Relaxed surfaces of TaNbNi6 (Pmm2)

Miller indices refer to the conventional cell with roughly a = 5.1 Å, b = 4.2 Å, c = 4.5 Å. A slab's termination, or an adsorbate's site, needn't be the most stable one. Unless it was free, the lattice is the bulk crystal's, which may come from another functional.

A (001) slab (3 Nb, 18 Ni and 3 Ta atoms), relaxed in r2SCAN with the first 8 atoms held:
24
Lattice="4.2121 0 0 0 5.0605 0 0 0 27" pbc="T T F"
Ni 0 1.259 11.959
Ni 0 3.802 11.959
Ni 2.106 0 12.681
Nb 2.106 2.53 12.823
Ta 0 0 14.18
Ni 0 2.53 14.324
Ni 2.106 1.267 15.041
Ni 2.106 3.794 15.041
Ni 0 1.248 7.528
Ni 0 3.813 7.528
Ni 2.106 0 8.132
Nb 2.106 2.53 8.322
Ta 0 0 9.643
Ni 0 2.53 9.843
Ni 2.106 1.274 10.525
Ni 2.106 3.786 10.525
Ni 0 1.255 16.472
Ni 0 3.805 16.472
Ni 2.106 0 17.161
Nb 2.106 2.53 17.375
Ta 0 0 18.657
Ni 0 2.53 18.887
Ni 2.106 1.273 19.485
Ni 2.106 3.787 19.485

A (010) slab (3 Nb, 18 Ni and 3 Ta atoms), relaxed in r2SCAN with the first 8 atoms held:
24
Lattice="4.5089 0 0 0 5.0605 0 0 0 25.4302" pbc="T T F"
Ni 1.435 0 11.662
Ni 3.795 1.267 11.662
Nb 1.576 2.53 11.662
Ni 3.795 3.794 11.662
Ta 2.933 0 13.768
Ni 0.712 1.259 13.768
Ni 3.078 2.53 13.768
Ni 0.712 3.802 13.768
Ni 1.488 0 7.479
Ni 3.758 1.207 7.506
Nb 1.563 2.53 7.519
Ni 3.758 3.853 7.506
Ni 3.056 2.53 9.543
Ta 2.932 0 9.558
Ni 0.729 1.27 9.557
Ni 0.729 3.79 9.557
Ni 1.447 0 15.879
Ni 3.78 1.261 15.868
Nb 1.575 2.53 15.886
Ni 3.78 3.8 15.868
Ta 2.947 0 17.872
Ni 0.748 1.317 17.936
Ni 0.748 3.743 17.936
Ni 3.02 2.53 17.962

A (012) slab (6 Nb, 36 Ni and 6 Ta atoms), relaxed in r2SCAN with the first 16 atoms held:
48
Lattice="5.0605 0 0 0 9.5549 0 0 0 25.293" pbc="T T F"
Ni 0 8.607 11.425
Ni 1.267 3.78 11.518
Ni 3.794 3.78 11.518
Nb 2.53 8.54 11.55
Ni 1.259 1.25 11.782
Ni 3.802 1.25 11.782
Ta 0 6.043 11.753
Ni 2.53 5.975 11.88
Ni 0 2.766 13.413
Nb 2.53 2.699 13.538
Ni 1.267 7.493 13.506
Ni 3.794 7.493 13.506
Ta 0 0.202 13.74
Ni 1.259 4.963 13.77
Ni 3.802 4.963 13.77
Ni 2.53 0.134 13.868
Nb 2.53 1.072 7.622
Ni 0 1.183 7.555
Ni 1.297 5.956 7.623
Ni 3.763 5.956 7.623
Ni 1.25 3.357 7.815
Ni 3.81 3.357 7.815
Ta 0 8.17 7.861
Ni 2.53 8.053 7.972
Ni 0 4.926 9.385
Ni 1.269 0.045 9.521
Ni 3.791 0.045 9.521
Nb 2.53 4.806 9.544
Ta 0 2.364 9.745
Ni 2.53 2.228 9.848
Ni 1.257 7.106 9.839
Ni 3.804 7.106 9.839
Ni 0 6.507 15.421
Ni 1.275 1.634 15.457
Ni 3.786 1.634 15.457
Nb 2.53 6.376 15.557
Ta 0 3.928 15.74
Ni 1.264 8.702 15.77
Ni 3.796 8.702 15.77
Ni 2.53 3.816 15.91
Ni 0 0.678 17.32
Nb 2.53 0.572 17.475
Ni 1.276 5.376 17.485
Ni 3.785 5.376 17.485
Ta 0 7.643 17.618
Ni 1.22 2.797 17.661
Ni 3.841 2.797 17.661
Ni 2.53 7.543 17.74

A (201) slab (5 Nb, 30 Ni and 5 Ta atoms), relaxed in r2SCAN with the first 16 atoms held:
40
Lattice="4.2121 0 0 0 10.3406 0 0 0 24.5302" pbc="T T F"
Ni 0 3.937 10.401
Ta 0 6.49 10.39
Ni 0 9.101 10.412
Ni 0 1.446 10.461
Ni 2.106 1.453 11.913
Nb 2.106 4.068 11.932
Ni 2.106 6.621 11.916
Ni 2.106 9.115 11.863
Ta 0 0.081 12.596
Ni 0 2.693 12.618
Ni 0 7.869 12.607
Ni 0 5.378 12.667
Ni 2.106 0.213 14.123
Ni 2.106 2.707 14.07
Ni 2.106 5.385 14.12
Nb 2.106 8 14.139
Ni 2.106 1.304 7.486
Ni 2.106 3.906 7.64
Nb 2.106 6.528 7.64
Ni 2.106 9.117 7.652
Ni 0 0.013 8.154
Ta 0 2.555 8.214
Ni 0 5.194 8.191
Ni 0 7.884 8.21
Nb 2.106 0.149 9.688
Ni 2.106 5.197 9.666
Ni 2.106 7.818 9.738
Ni 2.106 2.696 9.763
Ni 0 1.455 14.765
Ta 0 4.001 14.834
Ni 0 6.663 14.786
Ni 0 9.302 14.862
Nb 2.106 1.59 16.333
Ni 2.106 6.605 16.331
Ni 2.106 9.282 16.342
Ni 2.106 4.145 16.364
Ni 0 0.236 16.895
Ni 0 5.375 16.885
Ta 0 7.952 16.859
Ni 0 2.852 17.036
